Relaxed structures from a DFT study of these cases:
- Pt in place of one Al atom in the top plane of the Al/Rh-terminated RhAl(110) surface
- Pt in place of one Al atom 2.2 Å below the Al/Rh-terminated RhAl(110) surface
- Pt in place of one Al atom 4.3 Å below the Al/Rh-terminated RhAl(110) surface

They can include metastable forms, forms that only their symmetry keeps from distorting, and reference structures, such as a clean host or a free molecule. Many lattices were held, and may come from another functional. Learned potentials proposed many of the starting structures, and made any amorphous part.

A slab (35 Al, 1 Pt and 36 Rh atoms), relaxed in rev-vdW-DF2 with the first 24 atoms held:
72
Lattice="8.9631 0 0 -2.9877 8.4505 0 0 0 24.1" pbc="T T F"
Rh 4.482 0 5.5
Al 1.992 0.704 5.5
Rh -0.498 1.408 5.5
Al 5.975 2.113 5.5
Rh 3.486 2.817 5.5
Al 0.996 3.521 5.5
Rh -1.494 4.225 5.5
Al 4.979 4.929 5.5
Rh 2.49 5.634 5.5
Al 0 6.338 5.5
Rh -2.49 7.042 5.5
Al 3.984 7.746 5.5
Al 0 0 7.613
Rh 6.473 0.704 7.613
Al 3.984 1.408 7.613
Rh 1.494 2.113 7.613
Al -0.996 2.817 7.613
Rh 5.477 3.521 7.613
Al 2.988 4.225 7.613
Rh 0.498 4.929 7.613
Al -1.992 5.634 7.613
Rh 4.482 6.338 7.613
Al 1.992 7.042 7.613
Rh -0.498 7.746 7.613
Al 1.991 0.704 9.712
Rh -0.498 1.408 9.713
Al 5.976 2.112 9.712
Rh 3.486 2.818 9.718
Al 0.997 3.523 9.714
Rh -1.494 4.225 9.714
Al 4.978 4.931 9.714
Rh 2.49 5.634 9.724
Al 0.001 6.337 9.715
Rh -2.49 7.042 9.714
Al 3.982 7.744 9.714
Rh 1.493 8.449 9.718
Rh 6.476 0.705 11.81
Al 3.984 1.408 11.828
Rh 1.491 2.111 11.81
Al -0.993 2.819 11.837
Rh 5.486 3.525 11.814
Rh 0.497 4.931 11.819
Al -1.992 5.634 11.835
Rh 4.482 6.337 11.819
Rh -0.507 7.743 11.814
Al 5.972 8.449 11.836
Al 2.987 4.228 11.858
Al 1.993 7.039 11.858
Rh 4.477 0.014 13.886
Rh -0.498 1.408 13.88
Rh 3.491 2.803 13.886
Rh -1.473 4.241 13.896
Rh 2.49 5.634 13.922
Rh 6.452 7.027 13.896
Al 1.991 0.701 13.962
Al 5.977 2.116 13.962
Al 1.005 3.523 13.973
Al 4.974 4.924 13.975
Al 0.006 6.343 13.975
Al 3.975 7.745 13.973
Rh 6.564 0.753 15.955
Rh 1.402 2.064 15.955
Rh 5.585 3.55 15.958
Rh 0.553 4.956 15.98
Rh 4.426 6.312 15.979
Rh -0.606 7.718 15.957
Al -0.957 2.861 16.126
Al -1.992 5.634 16.144
Al 5.936 8.406 16.126
Pt 3.983 1.408 16.226
Al 3.04 4.065 16.15
Al 1.94 7.202 16.15

A slab (35 Al, 1 Pt and 36 Rh atoms), relaxed in rev-vdW-DF2 with the first 24 atoms held:
72
Lattice="8.9631 0 0 -2.9877 8.4505 0 0 0 24.1" pbc="T T F"
Rh 4.482 0 5.5
Al 1.992 0.704 5.5
Rh -0.498 1.408 5.5
Al 5.975 2.113 5.5
Rh 3.486 2.817 5.5
Al 0.996 3.521 5.5
Rh -1.494 4.225 5.5
Al 4.979 4.929 5.5
Rh 2.49 5.634 5.5
Al 0 6.338 5.5
Rh -2.49 7.042 5.5
Al 3.984 7.746 5.5
Al 0 0 7.613
Rh 6.473 0.704 7.613
Al 3.984 1.408 7.613
Rh 1.494 2.113 7.613
Al -0.996 2.817 7.613
Rh 5.477 3.521 7.613
Al 2.988 4.225 7.613
Rh 0.498 4.929 7.613
Al -1.992 5.634 7.613
Rh 4.482 6.338 7.613
Al 1.992 7.042 7.613
Rh -0.498 7.746 7.613
Rh 4.488 0 9.716
Al 1.99 0.707 9.708
Rh 8.463 1.408 9.716
Al 5.975 2.113 9.712
Rh 3.488 2.818 9.716
Al 0.997 3.518 9.708
Rh 7.463 4.225 9.716
Al 4.982 4.933 9.717
Rh 2.495 5.637 9.715
Al 0 6.338 9.715
Rh 6.469 7.038 9.715
Al 3.982 7.743 9.717
Al 8.957 0.006 11.837
Rh 6.474 0.704 11.814
Al 3.984 1.419 11.839
Rh 1.494 2.113 11.821
Al 7.967 2.807 11.838
Rh 5.476 3.522 11.815
Al 2.994 4.219 11.837
Rh 0.511 4.894 11.785
Rh 4.481 6.338 11.817
Rh -0.511 7.782 11.785
Al -1.962 5.646 11.882
Al 1.962 7.03 11.882
Rh 4.501 0.062 13.91
Rh 8.465 1.406 13.913
Rh 3.486 2.82 13.913
Rh 7.45 4.164 13.91
Rh 2.542 5.596 13.913
Rh 6.421 7.08 13.913
Al 2 0.685 13.979
Al 5.975 2.113 13.987
Al 0.988 3.541 13.979
Al 4.994 4.924 13.981
Pt 0 6.338 14
Al 3.969 7.752 13.981
Rh 6.47 0.703 15.99
Rh 1.494 2.113 15.989
Rh 5.481 3.522 15.99
Rh 4.481 6.338 15.984
Rh 0.528 4.837 16.059
Al -1.952 5.651 16.091
Al 1.952 7.025 16.091
Rh -0.528 7.839 16.059
Al 8.943 0.015 16.197
Al 3.988 1.436 16.194
Al 7.963 2.789 16.194
Al 3.008 4.21 16.197

A slab (35 Al, 1 Pt and 36 Rh atoms), relaxed in rev-vdW-DF2 with the first 24 atoms held:
72
Lattice="8.9631 0 0 -2.9877 8.4505 0 0 0 24.1" pbc="T T F"
Rh 4.482 0 5.5
Al 1.992 0.704 5.5
Rh -0.498 1.408 5.5
Al 5.975 2.113 5.5
Rh 3.486 2.817 5.5
Al 0.996 3.521 5.5
Rh -1.494 4.225 5.5
Al 4.979 4.929 5.5
Rh 2.49 5.634 5.5
Al 0 6.338 5.5
Rh -2.49 7.042 5.5
Al 3.984 7.746 5.5
Al 0 0 7.613
Rh 6.473 0.704 7.613
Al 3.984 1.408 7.613
Rh 1.494 2.113 7.613
Al -0.996 2.817 7.613
Rh 5.477 3.521 7.613
Al 2.988 4.225 7.613
Rh 0.498 4.929 7.613
Al -1.992 5.634 7.613
Rh 4.482 6.338 7.613
Al 1.992 7.042 7.613
Rh -0.498 7.746 7.613
Rh 4.482 0 9.734
Al 1.99 0.696 9.719
Rh 8.46 1.408 9.712
Al 5.981 2.109 9.718
Rh 3.497 2.782 9.674
Rh -1.494 4.225 9.707
Rh 2.479 5.668 9.674
Al -0.005 6.341 9.718
Rh -2.485 7.042 9.712
Al 3.986 7.754 9.719
Al 1.023 3.532 9.758
Al 4.953 4.918 9.758
Rh 6.466 0.701 11.837
Rh 1.449 2.052 11.835
Rh 5.551 3.499 11.837
Rh 0.425 4.951 11.837
Rh 4.527 6.399 11.835
Rh -0.49 7.749 11.837
Al 0 0 11.857
Al 3.968 1.452 11.858
Al -0.991 2.808 11.857
Pt 2.988 4.225 11.865
Al 6.967 5.642 11.857
Al 2.008 6.998 11.858
Rh 4.482 0 13.916
Rh 8.458 1.409 13.938
Rh -1.493 4.225 13.944
Rh -2.482 7.042 13.938
Al 1.989 0.696 13.996
Al 5.982 2.109 13.998
Rh 3.503 2.766 14.002
Al 1.027 3.534 13.963
Al 4.949 4.916 13.963
Rh 2.473 5.685 14.002
Al -0.006 6.341 13.998
Al 3.988 7.755 13.996
Rh 6.476 0.704 15.998
Rh 1.476 2.111 15.996
Rh 5.487 3.529 16.001
Rh 0.489 4.921 16.001
Rh 4.501 6.339 15.997
Rh -0.499 7.746 15.999
Al 0 0 16.174
Al 3.989 1.39 16.177
Al -0.995 2.82 16.169
Al 2.988 4.225 16.176
Al 6.971 5.63 16.169
Al 1.988 7.061 16.177
